Relaxed structures: Fm-3m Al(111) on P63/mmc Hf2S(0001)

13 cells of Al(111) on 9 of Hf2S(0001), with [13-4] along [11-20]; the film is strained by −0.4% and −0.4% in the plane and +0.5% along its normal. The learned potential PET-MAD placed the film on the substrate, for up to three pairs of terminations. DFT then relaxed up to 6 Å on each side of the interface, with the rest of the substrate held and the rest of the film rigid, and the same atoms of each slab alone.

The interface (Al78Hf36S18), relaxed in r2SCAN+rVV10:
132
Lattice="10.0973 0 0 -5.0486 8.7445 0 0 0 38.4" pbc="T T F"
S 1.681 2.911 7.289
S 5.047 2.911 7.289
S 8.412 2.911 7.289
S -0.002 5.826 7.289
S 3.364 5.826 7.289
S 6.73 5.826 7.289
S -1.685 8.741 7.289
S 1.681 8.741 7.289
S 5.047 8.741 7.289
Hf 0.001 1.94 8.823
Hf 3.367 1.94 8.823
Hf 6.732 1.94 8.823
Hf -1.682 4.855 8.823
Hf 1.684 4.855 8.823
Hf 5.049 4.855 8.823
Hf -3.365 7.77 8.823
Hf 0.001 7.77 8.823
Hf 3.367 7.77 8.823
Hf 1.683 0.971 11.233
Hf 5.048 0.971 11.233
Hf 8.414 0.971 11.233
Hf 0 3.886 11.233
Hf 3.366 3.886 11.233
Hf 6.731 3.886 11.233
Hf -1.683 6.801 11.233
Hf 1.683 6.801 11.233
Hf 5.048 6.801 11.233
S 6.734 0.019 13.01
S 10.087 0.013 12.988
S 1.691 2.916 12.975
S 5.062 2.907 13.01
S 8.397 2.903 13.011
S -0.005 5.824 12.973
S 3.358 5.832 12.972
S 6.727 5.812 12.983
S -1.667 8.743 12.984
Hf 1.707 0.977 14.704
Hf 0.012 3.871 14.716
Hf 3.373 3.905 14.728
Hf -1.689 6.779 14.708
Hf 1.659 6.799 14.72
Hf 5.031 6.803 14.696
Hf 5.049 0.968 14.789
Hf 8.423 0.973 14.803
Hf 6.728 3.884 14.795
Hf -3.404 7.765 17.019
Hf 0.162 1.941 17.123
Hf 3.306 2.034 17.124
Hf -1.566 4.869 17.112
Hf 1.673 4.868 17.063
Hf 5.009 4.984 17.128
Hf 3.33 7.631 17.113
Hf -0.1 7.674 17.119
Hf 6.687 1.941 17.298
Al 8.964 0.437 19.426
Al 1.582 0.63 19.412
Al -0.966 3.059 19.428
Al 1.862 3.255 19.447
Al 4.589 3.447 19.443
Al 2.999 5.797 19.449
Al 5.414 6.871 19.438
Al -1.941 7.087 19.423
Al 1.485 8.072 19.412
Al 4.337 0.79 19.463
Al 6.949 4.605 19.466
Al 0.208 5.523 19.453
Al 6.755 1.942 20.033
Al 2.876 0.131 21.796
Al 0.922 2.182 21.791
Al 4.391 5.533 21.783
Al -3.001 6.192 21.802
Al -0.241 6.86 21.793
Al 5.191 8.253 21.801
Al 3.604 2.821 21.854
Al -1.037 4.212 21.86
Al 1.691 4.857 21.854
Al 2.494 7.535 21.858
Al 5.563 0.746 21.959
Al 8.367 1.507 21.96
Al 6.284 3.558 21.959
Al 7.121 0.36 24.174
Al -0.258 1.032 24.174
Al 2.461 1.705 24.174
Al 5.179 2.378 24.174
Al 7.898 3.05 24.174
Al 0.519 3.723 24.174
Al 3.237 4.396 24.174
Al 5.956 5.068 24.174
Al -1.423 5.741 24.174
Al 1.296 6.414 24.174
Al 4.014 7.086 24.174
Al -3.365 7.759 24.174
Al -0.646 8.431 24.174
Al 1.296 0.584 26.483
Al 4.014 1.257 26.483
Al 6.733 1.929 26.483
Al -0.646 2.602 26.483
Al 2.072 3.275 26.483
Al 4.791 3.947 26.483
Al -2.588 4.62 26.483
Al 0.13 5.293 26.483
Al 2.849 5.965 26.483
Al 5.567 6.638 26.483
Al -1.811 7.31 26.483
Al 0.907 7.983 26.483
Al 3.626 8.656 26.483
Al 2.852 0.131 28.787
Al 5.571 0.804 28.787
Al 8.289 1.476 28.787
Al 0.911 2.149 28.787
Al 3.629 2.822 28.787
Al 6.348 3.494 28.787
Al -1.031 4.167 28.787
Al 1.687 4.84 28.787
Al 4.406 5.512 28.787
Al -2.973 6.185 28.787
Al -0.254 6.858 28.787
Al 2.464 7.53 28.787
Al 5.183 8.203 28.787
Al 7.122 0.349 31.112
Al -0.257 1.022 31.112
Al 2.462 1.694 31.112
Al 5.18 2.367 31.112
Al 7.899 3.039 31.112
Al 0.52 3.712 31.112
Al 3.239 4.385 31.112
Al 5.957 5.057 31.112
Al -1.422 5.73 31.112
Al 1.297 6.403 31.112
Al 4.015 7.075 31.112
Al -3.364 7.748 31.112
Al -0.645 8.421 31.112

The strained slab of Fm-3m Al(111) alone (Al78), relaxed in r2SCAN+rVV10:
78
Lattice="10.0973 0 0 -5.0486 8.7445 0 0 0 25.6" pbc="T T F"
Al 1.301 0.604 7.04
Al 4.02 1.276 7.04
Al 6.738 1.949 7.04
Al -0.641 2.622 7.04
Al 2.078 3.294 7.04
Al 4.796 3.967 7.04
Al -2.583 4.64 7.04
Al 0.136 5.312 7.04
Al 2.854 5.985 7.04
Al 5.573 6.658 7.04
Al -1.806 7.33 7.04
Al 0.913 8.003 7.04
Al 3.631 8.676 7.04
Al 2.847 0.143 9.37
Al 5.566 0.816 9.37
Al 8.284 1.488 9.37
Al 0.905 2.161 9.37
Al 3.624 2.834 9.37
Al 6.342 3.506 9.37
Al -1.036 4.179 9.37
Al 1.682 4.852 9.37
Al 4.401 5.524 9.37
Al -2.978 6.197 9.37
Al -0.26 6.87 9.37
Al 2.459 7.542 9.37
Al 5.177 8.215 9.37
Al 7.125 0.365 11.646
Al -0.254 1.038 11.646
Al 2.464 1.711 11.646
Al 5.183 2.383 11.646
Al 7.901 3.056 11.646
Al 0.523 3.729 11.646
Al 3.241 4.401 11.646
Al 5.96 5.074 11.646
Al -1.419 5.747 11.646
Al 1.299 6.419 11.646
Al 4.018 7.092 11.646
Al -3.361 7.764 11.646
Al -0.643 8.437 11.646
Al 1.299 0.59 13.955
Al 4.018 1.262 13.955
Al 6.736 1.935 13.955
Al -0.642 2.607 13.955
Al 2.076 3.28 13.955
Al 4.795 3.953 13.955
Al -2.584 4.625 13.955
Al 0.134 5.298 13.955
Al 2.853 5.971 13.955
Al 5.571 6.643 13.955
Al -1.808 7.316 13.955
Al 0.911 7.989 13.955
Al 3.629 8.661 13.955
Al 2.856 0.137 16.259
Al 5.575 0.809 16.259
Al 8.293 1.482 16.259
Al 0.914 2.155 16.259
Al 3.633 2.827 16.259
Al 6.351 3.5 16.259
Al -1.027 4.173 16.259
Al 1.691 4.845 16.259
Al 4.41 5.518 16.259
Al -2.969 6.191 16.259
Al -0.251 6.863 16.259
Al 2.468 7.536 16.259
Al 5.186 8.209 16.259
Al 7.126 0.354 18.584
Al -0.253 1.027 18.584
Al 2.466 1.7 18.584
Al 5.184 2.372 18.584
Al 7.902 3.045 18.584
Al 0.524 3.718 18.584
Al 3.242 4.39 18.584
Al 5.961 5.063 18.584
Al -1.418 5.736 18.584
Al 1.3 6.408 18.584
Al 4.019 7.081 18.584
Al -3.36 7.754 18.584
Al -0.641 8.426 18.584
